Relaxed surfaces of TaSc3Fe8 (P-4m2)

Miller indices refer to the conventional cell with roughly a = 4.9 Å, c = 7.0 Å. A slab's termination, or an adsorbate's site, needn't be the most stable one. Unless it was free, the lattice is the bulk crystal's, which may come from another functional.

A (001) slab (32 Fe, 12 Sc and 4 Ta atoms, net moment 62.7 μB), relaxed in r2SCAN with the first 20 atoms held:
48
Lattice="4.9461 0 0 0 9.8922 0 0 0 28.8523" pbc="T T F"
Sc 2.473 0 11.797
Sc 2.473 4.946 11.797
Fe 0 1.221 12.624
Fe 0 3.725 12.624
Fe 0 6.168 12.624
Fe 0 8.671 12.624
Sc 2.473 2.473 13.525
Sc 2.473 7.419 13.525
Fe 1.221 0 14.426
Fe 3.725 0 14.426
Fe 1.221 4.946 14.426
Fe 3.725 4.946 14.426
Sc 0 2.473 15.252
Sc 0 7.419 15.252
Fe 2.473 1.225 16.17
Fe 2.473 3.721 16.17
Fe 2.473 6.171 16.17
Fe 2.473 8.667 16.17
Ta 0 0 17.013
Ta 0 4.946 17.013
Fe 1.164 0 7.601
Fe 3.782 0 7.601
Sc 0 2.528 8.234
Sc 0 7.364 8.234
Fe 2.473 1.246 9.178
Fe 2.473 3.747 9.235
Fe 2.473 6.145 9.235
Fe 2.473 8.646 9.178
Ta 0 0 10.04
Ta 0 4.946 10.138
Fe 1.219 2.48 10.864
Fe 3.727 2.48 10.864
Fe 1.219 7.412 10.864
Fe 3.727 7.412 10.864
Fe 1.234 2.466 17.879
Fe 3.712 2.466 17.879
Fe 1.234 7.427 17.879
Fe 3.712 7.427 17.879
Sc 2.473 0 18.742
Sc 2.473 4.946 18.759
Fe 0 1.219 19.544
Fe 0 8.674 19.544
Fe 0 3.707 19.625
Fe 0 6.185 19.625
Sc 2.473 2.466 20.583
Sc 2.473 7.426 20.583
Fe 1.291 4.946 21.256
Fe 3.656 4.946 21.256

A (001) slab (16 Fe, 6 Sc and 2 Ta atoms, net moment 30.6 μB), relaxed in r2SCAN with the first 9 atoms held:
24
Lattice="4.9461 0 0 0 4.9461 0 0 0 27.951" pbc="T T F"
Fe 2.473 1.225 11.781
Fe 2.473 3.721 11.781
Sc 0 2.473 12.699
Fe 1.221 0 13.525
Fe 3.725 0 13.525
Sc 2.473 2.473 14.426
Fe 0 1.221 15.327
Fe 0 3.725 15.327
Sc 2.473 0 16.154
Sc 2.473 2.473 7.467
Fe 0 1.23 8.383
Fe 0 3.716 8.383
Sc 2.473 0 9.224
Fe 1.237 2.473 10.078
Fe 3.71 2.473 10.078
Ta 0 0 10.947
Fe 1.214 2.473 17.082
Fe 3.732 2.473 17.082
Ta 0 0 17.924
Fe 2.473 1.23 18.75
Fe 2.473 3.716 18.75
Sc 0 2.473 19.782
Fe 1.202 0 20.36
Fe 3.744 0 20.36

A (100) slab (24 Fe, 9 Sc and 3 Ta atoms, net moment 45.4 μB), relaxed in r2SCAN with the first 12 atoms held:
36
Lattice="4.9461 0 0 0 6.9762 0 0 0 28.4903" pbc="T T F"
Fe 0 2.587 12.4
Fe 2.473 6.133 12.396
Ta 0 0 13.621
Sc 2.473 1.761 13.621
Fe 1.221 4.389 13.621
Fe 3.725 4.389 13.621
Fe 0 2.587 14.843
Fe 2.473 6.133 14.846
Fe 1.225 0.843 16.094
Fe 3.721 0.843 16.094
Sc 2.473 3.488 16.094
Sc 0 5.216 16.094
Fe 0 2.427 7.534
Fe 2.473 6.226 7.558
Sc 2.473 1.832 8.606
Fe 1.218 4.409 8.649
Fe 3.728 4.409 8.649
Ta 0 6.965 8.796
Fe 0 2.608 9.864
Fe 2.473 6.129 9.892
Fe 1.226 0.851 11.144
Fe 3.72 0.851 11.144
Sc 2.473 3.482 11.142
Sc 0 5.206 11.173
Fe 0 2.598 17.338
Fe 2.473 6.119 17.338
Ta 0 0.003 18.546
Sc 2.473 1.755 18.532
Fe 1.222 4.39 18.602
Fe 3.724 4.39 18.602
Fe 0 2.638 19.806
Fe 2.473 6.097 19.808
Fe 1.225 0.853 20.881
Fe 3.721 0.853 20.881
Sc 2.473 3.399 21.004
Sc 0 5.309 21.022

A (101) slab (24 Fe, 9 Sc and 3 Ta atoms, net moment 46.3 μB), relaxed in r2SCAN with the first 16 atoms held:
36
Lattice="4.9461 0 0 0 8.5517 0 0 0 27.0238" pbc="T T F"
Fe 2.473 1.434 10.997
Fe 0 5.647 10.986
Sc 2.473 4.266 11.504
Sc 0 8.515 11.485
Fe 1.225 2.088 12.991
Fe 3.721 2.088 12.991
Fe 0 4.234 12.978
Fe 1.221 6.411 13.025
Fe 3.725 6.411 13.025
Fe 2.473 8.542 13.034
Sc 2.473 4.245 14.521
Ta 0 8.521 14.521
Fe 0 2.786 15.02
Fe 2.473 7.125 15.032
Sc 2.473 1.406 15.539
Sc 0 5.654 15.52
Sc 0 2.835 7.511
Fe 0 7.104 8.92
Fe 1.174 0.769 9.018
Fe 3.772 0.769 9.018
Fe 2.473 2.849 9.022
Fe 1.195 4.874 9.011
Fe 3.751 4.874 9.011
Sc 2.473 7.11 10.384
Ta 0 2.822 10.507
Fe 0 1.377 17.048
Fe 2.473 5.688 17.035
Fe 1.24 7.791 17.038
Fe 3.706 7.791 17.038
Fe 1.221 3.536 17.088
Fe 3.725 3.536 17.088
Ta 0 5.627 18.42
Sc 2.473 1.439 18.606
Fe 2.473 4.426 19.003
Fe 0 8.278 18.997
Sc 2.473 7.027 19.591

A (211) slab (40 Fe, 15 Sc and 5 Ta atoms, net moment 78.4 μB), relaxed in r2SCAN with the first 22 atoms held:
60
Lattice="8.5517 0 0 -2.8302 9.4649 0 0 0 24.6655" pbc="T T F"
Fe 2.11 1.947 10.605
Fe 6.433 1.921 10.625
Fe 1.396 4.313 10.623
Fe 0.742 6.665 10.645
Fe 4.971 6.696 10.63
Fe 0.044 9.036 10.629
Sc 4.276 3.877 10.89
Ta 2.861 8.61 10.89
Fe -0.021 2.609 11.667
Fe -1.404 7.295 11.696
Sc 4.255 1.305 12.466
Sc 2.867 6.021 12.476
Fe 7.087 0.873 12.731
Fe 2.11 3.256 12.739
Fe 5.735 5.595 12.737
Fe 0.742 7.945 12.734
Fe 4.971 7.972 12.713
Fe 6.433 3.225 12.753
Sc 1.415 0.437 12.998
Ta 0 5.169 12.998
Fe 4.287 3.854 13.804
Fe 2.84 8.634 13.776
Fe -0.015 0.196 7.601
Fe -1.333 4.587 7.587
Sc 1.515 8.208 8.149
Sc 2.847 3.436 8.179
Fe 6.433 0.626 8.605
Fe 2.093 0.664 8.586
Fe 5.719 3.028 8.581
Fe 0.689 5.339 8.581
Fe 5.011 5.353 8.554
Fe 4.27 7.81 8.589
Sc -1.442 7.309 8.694
Ta -0.043 2.577 8.896
Fe 4.286 1.268 9.599
Fe 2.849 6.059 9.579
Sc 7.104 4.772 10.386
Sc -2.81 9.438 10.399
Sc -1.457 7.326 14.514
Sc 0.014 2.579 14.581
Fe 6.413 4.514 14.841
Fe 1.419 6.898 14.829
Fe 2.879 2.179 14.894
Fe 2.139 4.517 14.873
Fe 0.749 9.247 14.865
Fe 4.964 9.261 14.852
Ta 5.687 1.719 15.074
Sc 4.267 6.468 15.098
Fe 1.436 0.438 15.923
Fe -0.022 5.172 15.873
Fe 7.786 1.098 16.83
Fe 7.082 3.409 16.818
Sc 4.298 3.908 16.758
Sc 2.915 8.61 16.814
Fe 3.625 1.08 16.875
Fe 2.022 5.887 16.929
Fe 6.516 5.867 16.91
Ta 0.034 7.77 16.939
Fe 5.813 8.215 16.92
Sc 1.333 2.989 17.295

A (103) slab (40 Fe, 15 Sc and 5 Ta atoms, net moment 77.7 μB), relaxed in r2SCAN with the first 18 atoms held:
60
Lattice="4.9461 0 0 0 16.3965 0 0 0 25.3582" pbc="T T F"
Sc 2.473 2.214 10.839
Ta 0 10.412 10.839
Fe 0 14.884 11.595
Fe 2.473 6.686 11.659
Sc 0 2.949 12.402
Sc 2.473 11.161 12.432
Fe 1.221 0.36 12.707
Fe 3.725 0.36 12.707
Fe 2.473 4.469 12.701
Fe 1.225 8.533 12.654
Fe 3.721 8.533 12.654
Fe 0 12.618 12.66
Ta 0 5.936 12.943
Sc 2.473 14.134 12.943
Fe 0 10.408 13.699
Fe 2.473 2.21 13.763
Sc 2.473 6.685 14.537
Sc 0 14.869 14.506
Fe 2.473 15.552 7.554
Sc 2.473 3.602 8.11
Sc 0 11.929 8.128
Fe 1.256 1.017 8.513
Fe 3.69 1.017 8.513
Fe 0 5.154 8.529
Fe 2.473 13.459 8.537
Fe 1.209 9.376 8.609
Fe 3.737 9.376 8.609
Sc 2.473 6.72 8.651
Ta 0 14.917 8.83
Fe 0 2.924 9.501
Fe 2.473 11.183 9.548
Sc 0 7.414 10.313
Sc 2.473 15.637 10.381
Fe 1.216 13.009 10.543
Fe 3.73 13.009 10.543
Fe 0 0.694 10.561
Fe 1.241 4.834 10.554
Fe 3.705 4.834 10.554
Fe 2.473 8.926 10.6
Fe 1.238 4.051 14.785
Fe 3.708 4.051 14.785
Fe 0 8.169 14.778
Fe 1.218 12.264 14.833
Fe 3.728 12.264 14.833
Fe 2.473 16.39 14.806
Ta 0 1.456 15.032
Sc 2.473 9.675 15.045
Fe 0 5.915 15.811
Fe 2.473 14.14 15.88
Sc 2.473 2.141 16.687
Sc 0 10.393 16.739
Fe 0 3.616 16.794
Fe 1.244 7.749 16.814
Fe 3.702 7.749 16.814
Fe 1.189 15.977 16.833
Fe 3.757 15.977 16.833
Fe 2.473 12.019 16.962
Ta 0 13.413 16.95
Sc 2.473 5.209 17.231
Fe 0 1.441 17.781

A (201) slab (40 Fe, 15 Sc and 5 Ta atoms, net moment 77.3 μB), relaxed in r2SCAN with the first 24 atoms held:
60
Lattice="4.9461 0 0 0 14.8031 0 0 0 26.8255" pbc="T T F"
Ta 0 11.498 11.217
Fe 1.225 4.891 11.499
Fe 3.721 4.891 11.499
Sc 2.473 13.157 11.806
Fe 2.473 2.884 12.112
Fe 2.473 10.294 12.09
Sc 2.473 7.384 12.383
Fe 1.221 0.832 12.684
Fe 3.725 0.832 12.684
Sc 0 9.012 12.96
Fe 0 13.528 13.233
Fe 0 6.116 13.261
Ta 0 3.27 13.548
Fe 1.225 11.466 13.83
Fe 3.721 11.466 13.83
Sc 2.473 4.929 14.137
Fe 2.473 2.066 14.421
Fe 2.473 9.46 14.443
Sc 2.473 13.959 14.714
Fe 1.221 7.407 15.015
Fe 3.725 7.407 15.015
Sc 0 0.784 15.291
Fe 0 5.3 15.564
Fe 0 12.691 15.592
Fe 2.473 4.674 7.625
Fe 1.201 2.564 8.069
Fe 3.745 2.564 8.069
Sc 0 10.647 8.33
Fe 0 0.431 8.566
Fe 0 7.648 8.656
Ta 0 4.92 9.029
Fe 1.192 13.053 9.244
Fe 3.754 13.053 9.244
Sc 2.473 6.733 9.414
Fe 2.473 3.732 9.758
Fe 2.473 11.106 9.785
Sc 2.473 0.774 9.952
Fe 1.211 9.081 10.329
Fe 3.735 9.081 10.329
Sc 0 2.418 10.647
Fe 0 6.961 10.907
Fe 0 14.364 10.908
Ta 0 9.827 15.874
Fe 1.236 3.236 16.162
Fe 3.71 3.236 16.162
Sc 2.473 11.516 16.45
Fe 2.473 8.625 16.74
Fe 2.473 1.244 16.759
Sc 2.473 5.702 16.989
Fe 1.224 13.992 17.386
Fe 3.722 13.992 17.386
Sc 0 7.367 17.739
Fe 0 4.352 17.892
Fe 0 11.925 17.887
Ta 0 1.587 18.081
Fe 1.23 9.91 18.347
Fe 3.716 9.91 18.347
Sc 2.473 3.287 18.843
Fe 2.473 0.551 18.984
Sc 2.473 12.39 19.315

A (102) slab (32 Fe, 12 Sc and 4 Ta atoms, net moment 61.9 μB), relaxed in r2SCAN with the first 18 atoms held:
48
Lattice="4.9461 0 0 0 12.1047 0 0 0 25.6431" pbc="T T F"
Sc 0 0.985 11.023
Ta 0 4.02 11.037
Fe 0 8.555 11.004
Fe 2.473 2.533 11.053
Fe 1.221 10.592 11.773
Fe 3.725 10.592 11.773
Fe 0 6.509 12.447
Fe 2.473 0.493 12.492
Sc 2.473 5.035 12.475
Sc 2.473 8.052 12.462
Fe 1.225 2.485 13.151
Fe 3.721 2.485 13.151
Fe 0 4.513 13.855
Sc 0 9.047 13.874
Fe 2.473 10.596 13.904
Ta 0 12.083 13.887
Fe 1.221 6.55 14.624
Fe 3.725 6.55 14.624
Fe 1.177 10.357 7.561
Fe 3.769 10.357 7.561
Fe 0 0.469 8.13
Sc 0 4.997 8.094
Fe 2.473 6.715 8.215
Ta 0 8.033 8.428
Fe 1.183 2.551 8.97
Fe 3.763 2.551 8.97
Sc 2.473 0.017 9.5
Fe 2.473 4.534 9.611
Fe 0 10.583 9.594
Sc 2.473 9.089 9.691
Fe 1.229 6.507 10.289
Fe 3.717 6.507 10.289
Sc 2.473 0.981 15.333
Fe 0 2.47 15.308
Sc 2.473 4.024 15.32
Fe 2.473 8.555 15.341
Fe 1.243 10.546 16.026
Fe 3.703 10.546 16.026
Ta 0 8.088 16.607
Fe 0 0.455 16.711
Fe 2.473 6.554 16.769
Sc 0 5.022 16.853
Fe 1.261 2.483 17.41
Fe 3.685 2.483 17.41
Fe 2.473 4.488 18.079
Fe 0 10.402 18.056
Sc 2.473 8.931 18.172
Sc 2.473 12.069 18.212

A (111) slab (32 Fe, 12 Sc and 4 Ta atoms, net moment 61.9 μB), relaxed in r2SCAN with the first 18 atoms held:
48
Lattice="6.9949 0 0 3.4974 7.8038 0 0 0 27.0134" pbc="T T F"
Fe 9.629 6.594 11.341
Fe 4.38 2.743 11.369
Sc 5.246 5.459 11.762
Fe 0.864 0.402 12.149
Fe 2.615 4.251 12.125
Ta 6.995 3.101 12.536
Fe 2.615 1.952 12.947
Fe 7.859 5.801 12.923
Sc 5.246 0.744 13.31
Fe 4.38 3.46 13.703
Fe 6.131 7.412 13.731
Sc 3.497 6.22 14.099
Fe 0.883 1.176 14.496
Fe 6.131 5.027 14.468
Sc 1.749 3.892 14.889
Fe 6.112 2.683 15.252
Fe 7.859 6.638 15.275
Ta 3.497 1.534 15.663
Fe 2.695 2.816 7.601
Fe 4.307 6.489 7.596
Sc 6.98 1.645 7.813
Fe 2.57 0.414 8.255
Fe 7.935 4.269 8.313
Sc 8.685 6.992 8.54
Fe 4.349 1.942 9.047
Fe 6.102 5.818 9.039
Ta 3.523 4.648 9.44
Fe 6.107 3.516 9.795
Fe 4.332 7.389 9.76
Sc 1.737 2.303 10.197
Fe 6.123 1.169 10.571
Fe 7.883 5.036 10.567
Sc 7.002 7.782 10.959
Fe 6.08 0.393 16.072
Fe 4.37 4.205 16.063
Sc 5.293 6.955 16.353
Fe 7.848 1.91 16.813
Fe 2.617 5.84 16.839
Sc 6.993 4.641 17.262
Fe 2.614 3.483 17.619
Fe 7.903 7.413 17.731
Sc 5.148 2.34 18.197
Fe 2.594 1.095 18.27
Fe 4.353 5.15 18.341
Ta 3.54 7.779 18.509
Fe 7.859 2.524 19.117
Fe 5.981 6.674 19.115
Sc 8.925 5.383 19.514

A (210) slab (40 Fe, 15 Sc and 5 Ta atoms, net moment 79 μB), relaxed in r2SCAN with the first 22 atoms held:
60
Lattice="6.9762 0 0 0 11.0599 0 0 0 25.9583" pbc="T T F"
Sc 1.761 0 11.314
Fe 2.587 2.758 11.301
Sc 3.488 5.53 11.314
Fe 2.587 8.302 11.328
Fe 0.843 4.414 11.872
Fe 4.389 9.94 11.874
Fe 6.133 0.548 12.41
Sc 5.216 3.318 12.42
Fe 6.133 6.088 12.43
Ta 0 8.848 12.42
Fe 0.843 2.222 12.968
Fe 4.389 7.755 12.966
Sc 3.488 1.106 13.526
Fe 2.587 3.878 13.54
Sc 1.761 6.636 13.526
Fe 2.587 9.394 13.513
Fe 4.389 5.516 14.086
Fe 0.843 11.05 14.084
Fe 6.133 1.664 14.642
Ta 0 4.424 14.632
Fe 6.133 7.184 14.622
Sc 5.216 9.954 14.632
Fe 4.554 7.659 7.535
Sc 5.175 1.134 7.971
Fe 6.114 9.373 8.067
Fe 6.25 3.878 8.16
Ta 0.008 6.659 8.276
Fe 0.784 0.112 8.636
Fe 4.472 5.554 8.606
Sc 1.868 4.361 8.969
Sc 3.399 9.904 8.997
Fe 2.602 7.136 9.053
Fe 2.603 1.624 9.175
Fe 4.416 3.277 9.639
Fe 0.847 8.839 9.661
Ta 0.002 2.213 10.219
Fe 6.155 4.978 10.215
Fe 6.098 10.511 10.201
Sc 5.169 7.776 10.263
Fe 4.382 1.098 10.731
Fe 0.866 6.64 10.758
Fe 4.402 3.338 15.204
Fe 0.855 8.861 15.183
Sc 1.78 2.209 15.705
Fe 2.653 4.961 15.752
Sc 3.496 7.743 15.761
Fe 2.586 10.491 15.763
Fe 4.375 1.099 16.321
Fe 0.862 6.633 16.301
Ta 6.942 0.054 16.748
Fe 6.128 2.765 16.804
Fe 6.142 8.418 16.803
Sc 5.318 5.562 16.987
Fe 0.901 4.328 17.297
Fe 4.39 10.004 17.397
Fe 2.491 0.512 17.858
Fe 2.586 6.007 17.858
Sc 3.511 3.192 17.992
Sc 1.636 8.878 17.971
Fe 0.796 2.109 18.348

A (113) slab (48 Fe, 18 Sc and 6 Ta atoms, net moment 92.2 μB), relaxed in r2SCAN with the first 26 atoms held:
72
Lattice="6.9949 0 0 3.4974 12.5998 0 0 0 26.4689" pbc="T T F"
Fe 2.634 1.663 11.273
Fe 4.38 7.993 11.323
Sc 6.995 2.881 11.546
Fe 2.634 4.1 11.818
Fe 7.877 10.369 11.768
Sc 5.246 5.294 12.016
Fe 0.864 0.189 12.253
Fe 2.615 6.523 12.3
Ta 6.995 7.725 12.514
Fe 2.615 8.927 12.727
Fe 4.361 2.661 12.774
Sc 5.246 10.156 13.012
Fe 9.629 11.35 13.21
Fe 7.877 5.081 13.259
Sc 6.995 12.569 13.482
Fe 4.38 7.457 13.705
Fe 6.131 1.187 13.754
Sc 1.749 2.382 13.952
Fe 6.112 3.611 14.237
Fe 7.859 9.876 14.19
Ta 3.497 4.813 14.45
Fe 6.112 6.014 14.664
Fe 4.361 12.349 14.711
Sc 8.744 7.244 14.948
Fe 6.131 8.438 15.146
Fe 4.38 2.168 15.196
Fe 1.087 1.166 7.568
Sc 6.852 8.568 7.775
Fe 4.316 3.37 7.949
Fe 9.647 9.935 8.06
Sc 5.216 11.163 8.129
Fe 9.598 12.335 8.442
Fe 7.83 6.029 8.509
Ta 3.494 0.958 8.835
Fe 6.125 2.11 8.898
Fe 4.377 8.591 8.948
Sc 1.694 3.393 9.079
Fe 7.875 10.887 9.315
Fe 6.088 4.556 9.357
Sc 3.573 5.805 9.47
Fe 0.866 0.672 9.84
Fe 6.129 7.029 9.872
Sc 8.746 8.213 10.096
Fe 4.349 3.118 10.308
Fe 6.119 9.453 10.354
Ta 3.501 10.643 10.593
Fe 7.889 5.562 10.813
Fe 6.115 11.837 10.793
Sc 5.256 0.452 11.114
Sc 3.506 9.656 15.42
Fe 7.851 4.55 15.653
Fe 6.129 10.868 15.69
Sc 8.8 12.08 15.805
Fe 2.598 0.707 16.161
Fe 4.391 6.977 16.153
Ta 7.011 1.901 16.378
Fe 2.61 3.095 16.602
Fe 7.842 9.437 16.672
Sc 5.183 4.29 16.953
Fe 2.613 5.529 17.039
Fe 4.422 11.841 17.199
Sc 7.04 6.71 17.444
Fe 2.641 7.974 17.528
Fe 4.387 1.586 17.552
Sc 5.178 9.189 17.903
Fe 7.859 3.983 17.998
Fe 9.519 10.413 18.043
Ta 7.033 11.655 18.027
Fe 6.119 0.216 18.437
Fe 4.313 6.522 18.473
Sc 1.838 1.478 18.814
Fe 6.199 2.537 18.873
